Relaxed structures from a DFT study of these cases:
- tetrakis(dimethylamido)hafnium adsorbed on a full inhibitor layer of acetic acid (bound by AcOH + OH* → C2H3O2* + H2O; 3.8 per nm²) on a disordered RuO2 layer on Ru(0001), with 3.8 OH per nm² (a model of ruthenium's native oxide)
- the reaction [C2H3O2]* + Hf(NMe2)4 → NMe2* + [C2H3O2]Hf(NMe2)3* (Hf(NMe2)4 = tetrakis(dimethylamido)hafnium) at a full inhibitor layer of acetic acid (bound by AcOH + OH* → C2H3O2* + H2O; 3.8 per nm²) on a disordered RuO2 layer on Ru(0001), with 3.8 OH per nm² (a model of ruthenium's native oxide)
- the reaction Hf(NMe2)4 → C8H23HfN4* + H* (by C-H scission; Hf(NMe2)4 = tetrakis(dimethylamido)hafnium) at a full inhibitor layer of acetic acid (bound by AcOH + OH* → C2H3O2* + H2O; 3.8 per nm²) on a disordered RuO2 layer on Ru(0001), with 3.8 OH per nm² (a model of ruthenium's native oxide)
- tetrakis(dimethylamido)hafnium adsorbed on a full inhibitor layer of acetic acid (bound by AcOH + OH* → C2H3O2* + H2O; 3.8 per nm²), less one molecule per cell, on a disordered RuO2 layer on Ru(0001), with 3.8 OH per nm² (a model of ruthenium's native oxide)
- the reaction O-H* + Hf(NMe2)4 → O-Hf(NMe2)3* + HNMe2 (Hf(NMe2)4 = tetrakis(dimethylamido)hafnium) at a full inhibitor layer of acetic acid (bound by AcOH + OH* → C2H3O2* + H2O; 3.8 per nm²), less one molecule per cell, on a disordered RuO2 layer on Ru(0001), with 3.8 OH per nm² (a model of ruthenium's native oxide)

They can include metastable forms and reference structures, such as a clean host or a free molecule. Learned potentials proposed many of the starting structures, and made any amorphous part.

A slab (C20H42HfN4O41Ru91, net moment 2 μB), relaxed in r2SCAN+rVV10 with the first 25 atoms held:
199
Lattice="13.485 0 0 -6.7425 11.6784 0 0 0 30" pbc="T T F"
Ru 1.348 0.779 6
Ru 4.045 0.779 6
Ru 6.742 0.779 6
Ru 9.439 0.779 6
Ru 12.136 0.779 6
Ru 0 3.114 6
Ru 2.697 3.114 6
Ru 5.394 3.114 6
Ru 8.091 3.114 6
Ru 10.788 3.114 6
Ru -1.349 5.45 6
Ru 1.348 5.45 6
Ru 4.045 5.45 6
Ru 6.742 5.45 6
Ru 9.439 5.45 6
Ru -2.697 7.786 6
Ru 0 7.786 6
Ru 2.697 7.786 6
Ru 5.394 7.786 6
Ru 8.091 7.786 6
Ru -4.046 10.121 6
Ru -1.349 10.121 6
Ru 1.348 10.121 6
Ru 4.045 10.121 6
Ru 6.742 10.121 6
Ru 5.38 1.564 8.034
Ru -1.356 3.899 8.048
Ru 1.356 3.893 8.027
Ru 6.746 3.859 8.035
Ru 9.421 3.873 8.015
Ru -2.666 6.24 8.017
Ru -0.014 6.243 8.033
Ru 2.723 6.237 8.043
Ru 5.384 6.24 8.038
Ru 8.091 6.267 8.013
Ru -4.045 8.543 8.031
Ru 6.738 8.547 8.026
Ru 1.354 8.57 8.039
Ru -5.379 10.914 8.031
Ru -2.697 10.901 8.047
Ru 0.01 1.538 8.06
Ru 8.101 1.549 8.084
Ru 10.772 1.54 8.072
Ru 2.686 1.554 8.093
Ru 4.055 3.891 8.067
Ru -1.342 8.579 8.076
Ru 4.079 8.585 8.086
Ru -0.023 10.879 8.069
Ru 2.701 10.888 8.099
Ru 5.379 10.917 8.052
Ru 6.784 5.421 9.994
Ru 9.454 5.449 9.983
Ru 1.349 5.52 10.027
Ru 6.784 10.224 10.029
Ru 6.686 0.749 10.109
Ru 5.451 3.068 10.145
Ru 10.741 3.101 10.052
Ru -0.027 3.183 10.053
Ru 4.094 5.453 10.133
Ru -2.698 7.774 10.113
Ru 0.007 7.785 10.132
Ru 2.774 7.773 10.119
Ru -4.045 10.111 10.061
Ru 1.305 0.805 10.219
Ru 4.056 0.864 10.188
Ru 9.426 0.862 10.229
Ru 12.157 0.869 10.183
Ru 8.082 3.016 10.186
Ru 2.644 3.149 10.168
Ru -1.31 5.449 10.168
Ru 5.423 7.69 10.216
Ru 8.165 7.811 10.163
Ru 1.233 10.025 10.156
Ru -1.365 10.097 10.24
Ru 4.219 10.056 10.255
O 2.605 10.743 11.366
O -0.692 4.149 11.758
O 8.963 2.104 11.949
O 6.942 5.119 11.894
O 9.584 5.086 11.856
O 1.247 5.938 12.01
O -2.437 10.111 12.04
O 6.618 0.658 12.061
O 4.079 1.241 12.139
O 2.211 3.344 12.077
O 3.033 7.834 12.116
O 1.245 1.036 12.204
O 11.979 1.24 12.165
O 5.581 7.418 12.236
O 8.42 7.703 12.225
O 4.999 10.011 12.168
Ru 6.457 11.42 12.249
Ru -3.956 11.487 12.245
O 4.097 5.226 12.272
Ru 6.732 8.945 12.284
Ru 4.094 3.175 12.451
Ru 1.78 9.258 12.626
Ru 7.008 2.535 12.65
Ru -2.145 5.418 12.689
Ru -0.188 7.366 12.664
Ru -2.926 8.119 12.662
O -5.452 10.326 12.688
Ru -0.584 10.51 12.818
Ru 0.765 4.319 13.09
Ru 8.272 5.829 13.114
Ru 5.791 5.76 13.264
Ru 2.705 6.328 13.256
O 5.655 3.645 13.473
O -1.281 8.656 13.544
O 11.037 3.744 13.73
O 8.191 3.914 13.666
O -0.514 5.713 13.746
O -3.374 6.523 13.734
O 1.342 7.73 13.827
O 0.969 10.404 13.823
Ru 11.919 2.02 14.034
Ru 9.52 2.515 13.964
O 0.133 2.799 14.001
O 10.382 0.888 14.343
O -3.671 11.336 14.31
O 6.227 11.625 14.324
O 7.699 1.54 14.359
O 3.412 2.832 14.51
O 7.157 6.469 14.465
O 6.45 9.397 14.505
O -1.42 11.418 14.481
O 4.328 6.458 14.61
O 2.159 4.706 14.653
C 6.395 10.538 15.003
C -2.591 11.465 14.951
C 2.699 3.62 15.143
H 2.628 9.033 15.509
C 7.175 1.593 15.608
H 0.608 6.782 15.816
O 6.295 2.353 15.928
O 9.66 3.026 15.932
C 4.224 6.32 15.903
H 4.344 9.147 15.88
H 3.339 10.601 15.9
O 11.846 2.507 16.045
H 5.576 4.684 16.137
C 3.353 9.535 16.153
H 0.683 11.257 16.184
H -0.056 5.227 16.331
C 4.056 0.006 16.434
H 8.862 0.553 16.392
C 7.78 0.56 16.508
H 1.369 2.829 16.544
C 10.764 2.928 16.545
O 3.207 6.727 16.483
C 6.621 10.728 16.469
C 2.339 3.34 16.567
C 5.333 5.635 16.624
H 6.237 6.243 16.561
C 0.041 6.289 16.603
H -0.977 6.711 16.602
H -5.826 11.051 16.579
H 3.028 0.199 16.731
H 4.7 0.844 16.704
H -2.315 10.79 16.94
H 5.977 11.519 16.853
H 3.081 2.696 17.033
H 6.479 9.795 17.008
H 2.21 4.276 17.112
H 7.494 0.749 17.541
N 3.037 9.305 17.553
H 5.041 5.479 17.66
N 0.681 6.461 17.885
C 10.766 3.349 17.982
H 10.823 4.439 18.013
H 3.258 11.325 18.136
Hf 2.379 7.518 18.394
C 3.597 10.317 18.423
H 4.697 10.339 18.398
H 11.626 2.936 18.502
H 9.835 3.046 18.458
H 0.107 9.41 18.54
H -0.087 4.693 18.746
C -0.024 5.776 18.94
H -1.057 6.148 19.042
H 3.287 10.149 19.457
N 3.703 6.546 19.597
H 5.054 8.155 19.583
C 0.309 9.433 19.613
H 5.818 6.566 19.727
H 2.603 4.77 19.811
H 4.357 4.551 19.867
H 0.465 5.925 19.908
H 0.546 10.474 19.888
C 4.94 7.16 20.025
N 1.388 8.537 19.951
H -0.619 9.166 20.144
C 3.535 5.224 20.157
H 4.985 7.276 21.119
H 3.51 5.245 21.258
C 1.647 8.53 21.366
H 2.461 7.843 21.601
H 1.92 9.533 21.736
H 0.757 8.224 21.939

A slab (C20H42HfN4O41Ru91, net moment 2.5 μB), relaxed in r2SCAN+rVV10 with the first 25 atoms held:
199
Lattice="13.485 0 0 -6.7425 11.6784 0 0 0 30" pbc="T T F"
Ru 1.348 0.779 6
Ru 4.045 0.779 6
Ru 6.742 0.779 6
Ru 9.439 0.779 6
Ru 12.136 0.779 6
Ru 0 3.114 6
Ru 2.697 3.114 6
Ru 5.394 3.114 6
Ru 8.091 3.114 6
Ru 10.788 3.114 6
Ru -1.349 5.45 6
Ru 1.348 5.45 6
Ru 4.045 5.45 6
Ru 6.742 5.45 6
Ru 9.439 5.45 6
Ru -2.697 7.786 6
Ru 0 7.786 6
Ru 2.697 7.786 6
Ru 5.394 7.786 6
Ru 8.091 7.786 6
Ru -4.046 10.121 6
Ru -1.349 10.121 6
Ru 1.348 10.121 6
Ru 4.045 10.121 6
Ru 6.742 10.121 6
Ru 5.38 1.563 8.033
Ru -1.357 3.899 8.049
Ru 1.356 3.894 8.027
Ru 6.747 3.859 8.036
Ru 9.422 3.874 8.014
Ru -2.666 6.238 8.017
Ru -0.014 6.243 8.033
Ru 2.723 6.237 8.044
Ru 5.384 6.241 8.037
Ru 8.092 6.267 8.012
Ru -4.046 8.543 8.03
Ru 6.737 8.548 8.026
Ru 1.355 8.57 8.04
Ru -5.38 10.914 8.031
Ru -2.697 10.9 8.047
Ru 0.009 1.539 8.06
Ru 8.102 1.548 8.083
Ru 10.772 1.54 8.073
Ru 2.686 1.555 8.093
Ru 4.055 3.891 8.067
Ru -1.34 8.579 8.075
Ru 4.078 8.584 8.088
Ru -0.022 10.878 8.069
Ru 2.701 10.889 8.1
Ru 5.379 10.917 8.053
Ru 6.784 5.423 9.993
Ru 9.455 5.449 9.984
Ru 1.349 5.517 10.028
Ru 6.783 10.23 10.033
Ru 6.688 0.749 10.108
Ru 5.456 3.066 10.142
Ru 10.74 3.102 10.053
Ru -0.027 3.182 10.054
Ru 4.096 5.451 10.132
Ru -2.699 7.774 10.108
Ru 0.007 7.785 10.134
Ru 2.774 7.77 10.126
Ru -4.048 10.111 10.061
Ru 1.305 0.806 10.213
Ru 4.056 0.863 10.183
Ru 9.426 0.862 10.232
Ru 12.159 0.866 10.185
Ru 8.082 3.018 10.182
Ru 2.643 3.15 10.167
Ru -1.311 5.45 10.172
Ru 5.42 7.689 10.22
Ru 8.164 7.811 10.161
Ru 1.231 10.024 10.157
Ru -1.366 10.097 10.234
Ru 4.216 10.055 10.258
O 2.601 10.738 11.369
O -0.692 4.148 11.762
O 6.946 5.122 11.893
O 9.589 5.095 11.86
O 8.959 2.11 11.959
O 1.252 5.913 12.017
O -2.437 10.119 12.033
O 6.625 0.665 12.06
O 4.083 1.232 12.129
O 2.213 3.338 12.077
O 3.023 7.809 12.126
O 1.238 1.032 12.2
O 11.962 1.233 12.169
O 5.576 7.423 12.237
O 8.422 7.71 12.221
O 4.992 10.006 12.173
Ru -3.963 11.486 12.247
O 4.102 5.22 12.268
Ru 6.727 8.949 12.282
Ru 6.446 11.417 12.257
Ru 4.104 3.173 12.439
Ru 7.001 2.549 12.639
Ru -2.925 8.125 12.646
Ru 1.773 9.235 12.623
Ru -2.144 5.418 12.698
Ru -0.175 7.343 12.655
O -5.465 10.325 12.706
Ru -0.581 10.515 12.808
Ru 0.757 4.305 13.1
Ru 8.276 5.84 13.113
Ru 5.793 5.76 13.258
Ru 2.702 6.299 13.266
O 5.654 3.66 13.474
O -1.273 8.659 13.506
O 11.031 3.742 13.739
O 8.189 3.927 13.674
O -3.37 6.536 13.737
O -0.511 5.701 13.777
O 1.336 7.71 13.84
O 0.97 10.392 13.822
Ru 11.9 2.003 14.039
Ru 9.507 2.523 13.967
O 0.115 2.786 14
O 12.959 0.005 14.331
O -3.671 11.328 14.317
O 10.354 0.887 14.358
O 7.672 1.558 14.366
O 3.422 2.761 14.45
O 7.156 6.491 14.457
O -1.417 11.38 14.495
O 4.329 6.429 14.642
O 6.386 9.461 14.574
O 2.173 4.634 14.685
C 6.312 10.605 15.047
C -2.59 11.426 14.96
C 2.622 3.472 15.074
H -1.064 7.357 15.447
H 2.607 8.955 15.517
C 7.145 1.612 15.604
O 6.238 2.343 15.921
C 4.236 6.22 15.91
H 3.188 10.568 15.888
O 9.651 3.024 15.951
H -0.081 8.725 15.994
H 4.284 9.176 16.007
H 1.464 2.079 16.12
O 11.831 2.479 16.061
H 5.484 4.527 16.184
C 3.258 9.519 16.192
H 0.669 11.299 16.226
C -0.642 7.849 16.327
H 8.854 0.6 16.388
C 2.079 2.948 16.367
H -0.609 5.13 16.371
H 6.287 6.057 16.41
C -2.681 11.613 16.449
C 7.774 0.608 16.521
O 3.199 6.565 16.522
C 6.412 10.838 16.524
C 10.744 2.874 16.569
C 5.351 5.531 16.608
H 4.589 0.855 16.707
H -6.1 11.3 16.712
H 5.645 11.543 16.844
H -3.716 11.653 16.778
H 1.457 3.689 16.858
H -1.491 8.18 16.949
H -2.162 10.785 16.937
H 2.899 2.625 17.008
N 0.188 6.933 17.062
H 6.343 9.901 17.069
C -0.47 5.68 17.314
H 7.501 0.827 17.552
N 2.847 9.32 17.581
H 5.143 5.471 17.673
H -1.467 5.84 17.75
C 10.714 3.138 18.046
H 0.111 5.058 18.003
Hf 2.001 7.534 17.992
H 3.226 11.306 18.177
H 10.123 4.03 18.252
H -1.765 3.233 18.445
H 0.536 10.308 18.428
H 10.216 2.294 18.53
H 2.741 4.658 18.451
C 3.407 10.273 18.509
H 4.493 10.16 18.635
H -1.07 9.62 18.75
C -0.041 9.715 19.134
N 0.57 8.426 19.328
C 2.941 5.018 19.462
N 2.756 6.449 19.546
H 2.945 10.155 19.494
H 3.971 4.72 19.712
H -1.215 7.479 19.937
H -0.119 10.261 20.087
H 2.274 4.474 20.152
C -0.179 7.637 20.277
H 0.29 6.664 20.423
C 3.093 6.957 20.856
H 2.913 8.033 20.91
H 4.149 6.777 21.102
H -0.242 8.145 21.25
H 2.491 6.479 21.647

A slab (C12H18O41Ru91, net moment 1.5 μB), relaxed in r2SCAN+rVV10 with the first 25 atoms held:
162
Lattice="13.485 0 0 -6.7425 11.6784 0 0 0 25" pbc="T T F"
Ru 1.348 0.779 6
Ru 4.045 0.779 6
Ru 6.742 0.779 6
Ru 9.439 0.779 6
Ru 12.136 0.779 6
Ru 0 3.114 6
Ru 2.697 3.114 6
Ru 5.394 3.114 6
Ru 8.091 3.114 6
Ru 10.788 3.114 6
Ru -1.349 5.45 6
Ru 1.348 5.45 6
Ru 4.045 5.45 6
Ru 6.742 5.45 6
Ru 9.439 5.45 6
Ru -2.697 7.786 6
Ru 0 7.786 6
Ru 2.697 7.786 6
Ru 5.394 7.786 6
Ru 8.091 7.786 6
Ru -4.046 10.121 6
Ru -1.349 10.121 6
Ru 1.348 10.121 6
Ru 4.045 10.121 6
Ru 6.742 10.121 6
Ru 5.379 1.564 8.034
Ru -1.356 3.898 8.049
Ru 1.356 3.894 8.028
Ru 6.746 3.859 8.033
Ru 9.421 3.873 8.016
Ru -2.666 6.239 8.018
Ru -0.013 6.242 8.035
Ru 2.722 6.236 8.043
Ru 5.385 6.238 8.037
Ru 8.091 6.267 8.013
Ru -4.044 8.543 8.031
Ru 6.739 8.548 8.026
Ru 1.352 8.57 8.04
Ru -5.377 10.914 8.033
Ru -2.697 10.901 8.048
Ru 5.381 10.917 8.049
Ru 0.011 1.539 8.061
Ru 8.101 1.548 8.083
Ru 10.773 1.539 8.071
Ru 2.686 1.555 8.093
Ru 4.054 3.891 8.068
Ru -1.341 8.579 8.077
Ru 4.079 8.585 8.082
Ru -0.023 10.879 8.069
Ru 2.701 10.887 8.097
Ru 6.785 5.419 9.993
Ru 9.456 5.449 9.984
Ru 1.348 5.52 10.032
Ru 6.785 10.23 10.031
Ru 6.685 0.749 10.109
Ru 5.45 3.069 10.144
Ru 10.742 3.1 10.053
Ru -0.027 3.185 10.055
Ru 4.093 5.454 10.132
Ru -2.697 7.774 10.114
Ru 0.008 7.784 10.134
Ru 2.774 7.773 10.114
Ru -4.045 10.11 10.065
Ru 1.308 0.806 10.217
Ru 4.053 0.866 10.189
Ru 9.425 0.861 10.226
Ru 12.161 0.864 10.185
Ru 8.083 3.015 10.184
Ru 2.644 3.15 10.169
Ru -1.308 5.448 10.172
Ru 5.426 7.688 10.205
Ru 8.167 7.812 10.164
Ru 1.233 10.025 10.157
Ru -1.364 10.096 10.242
Ru 4.22 10.058 10.247
O 2.606 10.746 11.362
O -0.683 4.149 11.76
O 8.962 2.107 11.938
O 6.943 5.107 11.891
O 9.598 5.085 11.856
O 1.24 5.937 12.017
O -2.435 10.113 12.04
O 6.61 0.664 12.06
O 4.072 1.246 12.139
O 2.211 3.35 12.079
O 3.032 7.836 12.105
O 4.997 10.018 12.148
O 1.25 1.035 12.209
O 11.977 1.229 12.16
O 5.588 7.414 12.216
O 8.417 7.706 12.224
O 4.095 5.232 12.273
Ru 6.724 8.95 12.284
Ru 6.468 11.422 12.257
Ru -3.957 11.484 12.25
Ru 4.092 3.181 12.453
Ru 1.777 9.258 12.628
Ru 7.005 2.542 12.651
Ru -2.137 5.421 12.698
Ru -0.192 7.364 12.674
Ru -2.923 8.121 12.661
O -5.459 10.318 12.723
Ru -0.582 10.518 12.819
Ru 0.771 4.319 13.103
Ru 8.273 5.828 13.104
Ru 5.793 5.773 13.264
Ru 2.711 6.343 13.259
O 5.656 3.649 13.475
O -1.282 8.66 13.546
O 11.044 3.737 13.714
O 8.194 3.915 13.658
O -3.372 6.528 13.731
O -0.508 5.713 13.765
O 1.345 7.731 13.817
O 0.971 10.409 13.819
Ru 11.915 2.002 14.031
Ru 9.522 2.518 13.952
O 0.129 2.791 13.99
O 10.365 0.884 14.326
O 7.712 1.539 14.336
O -3.662 11.349 14.293
O 6.156 11.619 14.334
O 3.424 2.893 14.52
O 4.332 6.519 14.528
O 7.165 6.478 14.452
O 6.18 9.377 14.454
O -1.414 11.424 14.482
O 2.151 4.754 14.665
C 5.917 10.492 14.944
C -2.589 11.478 14.945
C 2.778 3.722 15.173
C 7.222 1.568 15.606
O 9.661 3.035 15.914
C 4.247 6.731 15.862
O 6.347 2.316 15.957
O 11.843 2.505 16.028
H 8.892 0.349 16.18
H 4.392 11.165 16.225
H 5.575 5.091 16.312
O 3.334 7.372 16.318
C 5.316 10.592 16.308
H 0.578 11.263 16.28
C 4.031 0.026 16.423
C 7.856 0.518 16.467
C 10.769 2.944 16.526
C 2.613 3.559 16.647
H 6.245 6.684 16.582
H 2.997 0.228 16.692
H 4.68 0.856 16.704
C 5.333 6.093 16.675
H 5.113 9.604 16.712
H 1.636 3.091 16.808
H -2.361 10.808 16.939
H 5.993 11.147 16.96
H 3.397 2.925 17.053
H 2.591 4.536 17.129
H 7.763 0.796 17.515
H 5.016 6.064 17.715
C 10.771 3.361 17.963
H 10.223 4.296 18.068
H -1.698 3.46 18.331
H 10.243 2.602 18.544

A slab (C20H42HfN4O41Ru91, net moment 1.3 μB), relaxed in r2SCAN+rVV10 with the first 25 atoms held:
199
Lattice="13.485 0 0 -6.7425 11.6784 0 0 0 30" pbc="T T F"
Ru 1.348 0.779 6
Ru 4.045 0.779 6
Ru 6.742 0.779 6
Ru 9.439 0.779 6
Ru 12.136 0.779 6
Ru 0 3.114 6
Ru 2.697 3.114 6
Ru 5.394 3.114 6
Ru 8.091 3.114 6
Ru 10.788 3.114 6
Ru -1.349 5.45 6
Ru 1.348 5.45 6
Ru 4.045 5.45 6
Ru 6.742 5.45 6
Ru 9.439 5.45 6
Ru -2.697 7.786 6
Ru 0 7.786 6
Ru 2.697 7.786 6
Ru 5.394 7.786 6
Ru 8.091 7.786 6
Ru -4.046 10.121 6
Ru -1.349 10.121 6
Ru 1.348 10.121 6
Ru 4.045 10.121 6
Ru 6.742 10.121 6
Ru 5.381 1.563 8.036
Ru -1.364 3.898 8.035
Ru 1.354 3.895 8.032
Ru 6.746 3.859 8.04
Ru 9.419 3.872 8.017
Ru -2.677 6.245 8.019
Ru -0.002 6.247 8.021
Ru 2.719 6.234 8.045
Ru 5.382 6.235 8.037
Ru 8.087 6.265 8.017
Ru -4.049 8.546 8.027
Ru 6.738 8.544 8.03
Ru 1.352 8.572 8.035
Ru -5.383 10.916 8.027
Ru -2.699 10.901 8.046
Ru 5.379 10.917 8.049
Ru 0.008 1.543 8.066
Ru 8.104 1.549 8.086
Ru 10.774 1.54 8.079
Ru 2.685 1.558 8.1
Ru 4.051 3.886 8.072
Ru -1.338 8.581 8.073
Ru 4.077 8.582 8.082
Ru -0.022 10.881 8.064
Ru 2.703 10.892 8.102
Ru 6.775 5.415 10.004
Ru 9.448 5.448 9.989
Ru 1.34 5.505 10.034
Ru 6.781 10.236 10.028
Ru 6.694 0.745 10.11
Ru 10.755 3.118 10.055
Ru -0.048 3.22 10.06
Ru 4.094 5.442 10.133
Ru -1.376 5.481 10.094
Ru -2.704 7.783 10.104
Ru 0.008 7.779 10.138
Ru 2.77 7.765 10.12
Ru -4.064 10.118 10.056
Ru 1.322 0.793 10.22
Ru 4.058 0.852 10.184
Ru 9.429 0.862 10.237
Ru 12.165 0.859 10.199
Ru 8.081 3.015 10.187
Ru 2.635 3.148 10.186
Ru 5.451 3.062 10.152
Ru 5.417 7.676 10.207
Ru 8.172 7.804 10.173
Ru 1.229 10.025 10.152
Ru 4.217 10.047 10.246
Ru -1.364 10.099 10.228
O 2.608 10.727 11.357
O -0.592 3.883 11.875
O 6.939 5.052 11.907
O 9.615 5.071 11.866
O 8.956 2.09 11.976
O 1.249 5.807 12.024
O -2.414 10.104 12.035
O 6.635 0.641 12.063
O 4.1 1.2 12.133
O 2.244 3.272 12.117
O 3.021 7.759 12.103
O 4.999 9.985 12.147
O 1.252 1.001 12.214
O 11.98 1.187 12.177
O 5.589 7.39 12.214
O 8.447 7.679 12.24
O 4.128 5.186 12.282
Ru 6.731 8.917 12.272
Ru 6.471 11.388 12.27
Ru -3.95 11.461 12.252
Ru 4.134 3.138 12.469
Ru -2.019 5.191 12.613
Ru -0.175 7.258 12.609
Ru -2.909 8.187 12.628
Ru 1.772 9.181 12.598
Ru 7.001 2.512 12.667
O -5.456 10.287 12.754
Ru -0.552 10.493 12.813
Ru 8.279 5.755 13.102
Ru 0.82 4.184 13.165
Ru 5.802 5.756 13.282
Ru 2.713 6.265 13.259
O 5.666 3.623 13.52
O -1.232 8.621 13.481
O 8.204 3.876 13.702
O 11.069 3.663 13.809
O -0.496 5.606 13.753
O -3.266 6.419 13.784
O 1.326 7.649 13.796
O 1.01 10.358 13.804
Ru 9.528 2.452 13.977
Ru 11.924 1.903 14.066
O 0.164 2.691 14.109
O 10.344 0.799 14.291
O -3.638 11.4 14.327
O 7.7 1.489 14.375
O 6.115 11.54 14.39
O 4.336 6.526 14.547
O 7.198 6.452 14.475
O 6.123 9.305 14.452
O -1.387 11.368 14.528
O 3.445 2.808 14.561
O 2.208 4.695 14.722
H -2.907 6.393 14.687
H -4.916 9.333 14.712
C 5.735 10.407 14.896
H -3.111 8.931 15.045
C -2.557 11.502 14.975
C 2.754 3.608 15.201
C -4.154 8.906 15.363
H -0.332 7.749 15.466
C 7.24 1.506 15.639
H 3.784 10.411 15.632
H -0.389 5.214 15.934
C 4.186 6.44 15.88
O 6.407 2.282 16.045
O 9.692 2.851 16.013
O 11.852 2.236 16.101
H 5.165 4.532 16.107
C 4.792 10.423 16.056
H 8.899 0.286 16.243
H 6.997 8.118 16.155
H 0.609 11.151 16.174
H 6.18 5.906 16.38
C 4.065 0.085 16.454
C 7.84 0.404 16.469
O 3.313 7.05 16.456
C -0.606 7.871 16.514
N -4.427 8.398 16.508
C 10.762 2.584 16.634
H 1.413 2.906 16.642
C 2.416 3.345 16.635
C 5.171 5.532 16.553
H -1.185 8.809 16.586
H 4.902 11.335 16.643
H 3.028 0.267 16.724
H 4.694 0.941 16.705
H 4.907 9.524 16.659
H 8.659 5.551 16.845
C -0.614 5.499 16.966
N -1.384 6.732 17.014
C 7.657 8.437 16.962
H -2.295 10.898 17.003
H 3.125 2.654 17.082
H 0.319 8.002 17.088
H 2.38 4.287 17.182
H 7.41 9.46 17.256
H -1.163 4.692 17.447
H 7.671 0.603 17.526
H 0.341 5.637 17.489
H 4.951 5.476 17.618
H 7.532 7.785 17.827
H 8.569 4.173 17.919
C 8.484 5.263 17.894
Hf -3.034 7.396 17.899
C 10.732 2.659 18.136
H 7.446 5.522 18.131
H 9.879 2.089 18.506
H 11.658 2.266 18.549
H 10.605 3.696 18.453
N 9.412 5.931 18.803
H -0.429 9 19.058
N -2.501 8.769 19.263
H -1.297 10.491 19.463
C -1.257 9.407 19.637
H -4.56 8.765 19.742
H -3.782 10.35 19.861
C -3.63 9.275 20.027
C 9.164 5.599 20.188
H 9.3 4.525 20.374
H 8.133 5.847 20.483
H -1.039 9.252 20.702
H 9.848 6.144 20.84
H -3.495 9.115 21.106
